Relaxed crystal structures

Bi3SbSe6 (P21/m), relaxed in r2SCAN+rVV10:
{"group": "P2_1/m", "cell": {"a": 11.923, "b": 4.093, "c": 11.564, "beta": 89.43}, "sites": [["Bi", "2e", 0.0067, 0.25, 0.1707], ["Bi", "2e", 0.517, 0.25, 0.333], ["Bi", "2e", 0.3458, 0.25, 0.9636], ["Sb", "2e", 0.851, 0.25, 0.5478], ["Se", "2e", 0.054, 0.25, 0.6288], ["Se", "2e", 0.5543, 0.25, 0.8659], ["Se", "2e", 0.2092, 0.25, 0.3027], ["Se", "2e", 0.7173, 0.25, 0.1954], ["Se", "2e", 0.3711, 0.25, 0.5527], ["Se", "2e", 0.8761, 0.25, 0.9437]]}
